Relaxed point defects in Ag2ZnSiTe2Se2 (C2)

Each is one defect in a periodic cell, named by the atoms that it adds and removes. Nearby atoms may have rearranged, and its site needn't be the most stable one. Unless it was free, the lattice is the bulk crystal's, which may come from another functional.

One Zn vacancy (Ag16Se16Si8Te16Zn7), relaxed in r2SCAN+rVV10:
63
Lattice="0 -11.5704 0 11.4923 0 5.4212 -16.2516 17.3555 5.0395" pbc="T T T"
Zn 0 -2.906 0
Te -2.035 -1.327 0.698
Te -1.793 -7.184 0.755
Ag 2.75 -5.86 1.417
Ag -4.045 3.027 1.416
Ag -4.132 -2.941 1.454
Ag 2.639 0.14 1.646
Se 0.426 1.452 1.801
Se 0.615 -4.345 1.943
Si -8.127 -2.76 2.527
Si -1.208 -5.627 2.592
Si -1.182 0.124 2.627
Si 5.746 -8.542 2.711
Si 5.746 -2.745 2.711
Se -9.923 4.283 3.211
Se -9.913 10.079 3.238
Se -2.978 -4.343 3.346
Se -3.019 1.388 3.267
Se 3.915 -7.295 3.358
Se 3.954 -1.453 3.366
Ag 1.779 2.664 3.631
Ag -5.146 5.768 3.63
Ag -5.143 -0.081 3.708
Ag 1.77 -2.861 3.784
Te -7.283 1.545 4.397
Te -0.303 4.412 4.439
Te -7.297 7.321 4.412
Te -0.41 -1.364 4.545
Te 6.563 -4.263 4.583
Te 6.598 1.557 4.606
Zn -2.345 2.862 5.148
Zn -9.335 5.758 5.143
Zn -9.282 11.526 5.175
Zn 4.522 -5.829 5.285
Zn 4.575 -0.027 5.318
Zn -2.414 8.647 5.312
Te -4.349 4.421 5.916
Te -11.357 7.342 5.855
Te -11.322 13.092 5.877
Te 2.538 1.536 6.048
Te -4.456 10.197 6.021
Te 2.524 -4.24 6.064
Ag -6.529 2.924 6.677
Ag 0.386 -0.017 6.831
Ag 0.384 5.704 6.753
Ag -6.538 8.449 6.829
Se -1.781 1.442 7.114
Se -8.714 4.332 7.095
Se -8.674 10.061 7.103
Se 5.163 -1.502 7.249
Se 5.153 4.293 7.223
Se -1.74 7.173 7.194
Si -3.577 5.909 7.834
Si 3.367 3.025 7.934
Si -3.552 11.728 7.869
Se -5.374 13.01 8.518
Se -5.185 7.237 8.659
Ag -7.398 5.926 8.814
Ag -0.627 2.844 9.007
Ag -0.714 8.812 9.044
Ag -7.509 11.495 9.043
Te -2.967 10.172 9.705
Te -2.724 4.458 9.762
